Relaxed point defects in Sr3Th3F16 (P31m)

Each is one defect in a periodic cell, named by the atoms that it adds and removes. Nearby atoms may have rearranged, and its site needn't be the most stable one. Unless it was free, the lattice is the bulk crystal's, which may come from another functional.

One Th vacancy (F48Sr9Th8), relaxed in r2SCAN+rVV10:
65
Lattice="7.1052 0 -7.2076 -3.5526 6.1533 -7.2076 0 0 21.6227" pbc="T T T"
F 2.683 4.69 -9.535
F 4.737 3.643 -8.675
Sr 5.84 2.138 -7.211
Sr 2.465 4.028 -7.135
F 0.112 4.267 -6.741
F 3.55 1.945 -6.634
F -1.274 6.048 -4.777
F 2.441 3.876 -4.407
Th 5.03 0.033 -3.663
Th 1.139 2.011 -3.658
Th -2.429 4.266 -3.687
F 3.639 1.992 -3.427
F -0.078 3.913 -3.256
F -1.737 6.058 -2.378
F 1.716 2.428 -1.543
F 4.418 3.747 -1.528
F 4.38 0.244 -1.41
Sr 5.734 2.093 -0.05
F 0.049 4.194 -0.115
Sr 2.365 0.01 -0.04
Sr -1.323 6.114 -0.002
F 6.945 0.077 0.097
Sr 2.412 4.07 0.078
F 3.507 1.933 0.672
F 0.891 1.696 1.125
F -2.379 4.194 1.231
F 4.57 4.251 1.357
F 1.766 4.046 2.406
F -0.886 5.853 2.508
F -1.197 2.282 2.561
F 3.572 6.077 2.793
Th 1.21 1.8 3.467
F 3.531 2.258 3.526
Th -2.367 4.183 3.49
Th 1.274 6.128 3.499
F -0.049 4.067 4.129
F 2.702 4.656 4.698
F -0.72 1.582 4.841
F -1.761 6.133 4.76
F 1.851 2.188 5.743
F 4.76 3.881 5.941
F 6.95 0.015 6.715
F -0.079 4.08 7.157
Sr 2.248 4.067 7.166
F 4.674 0.384 8.334
F 4.426 3.992 8.435
F 1.766 6.137 8.405
F 1.697 1.924 8.557
F -0.75 2.699 9.501
F -0.83 5.974 9.741
F 5.838 2.138 9.827
F 2.136 4.005 9.832
F 0.05 0.021 10.171
Th 1.052 1.988 10.808
Th -2.229 4.085 10.832
F 3.486 2.003 10.953
F 0.113 4.231 11.417
F -1.05 2.049 11.881
F -1.894 6.146 11.997
F 4.353 0.114 12.905
F 1.378 2.324 13.039
Sr 2.27 0.005 14.418
Sr -1.009 2.181 14.418
F 1.078 1.899 15.717
F -0.684 1.309 19.317
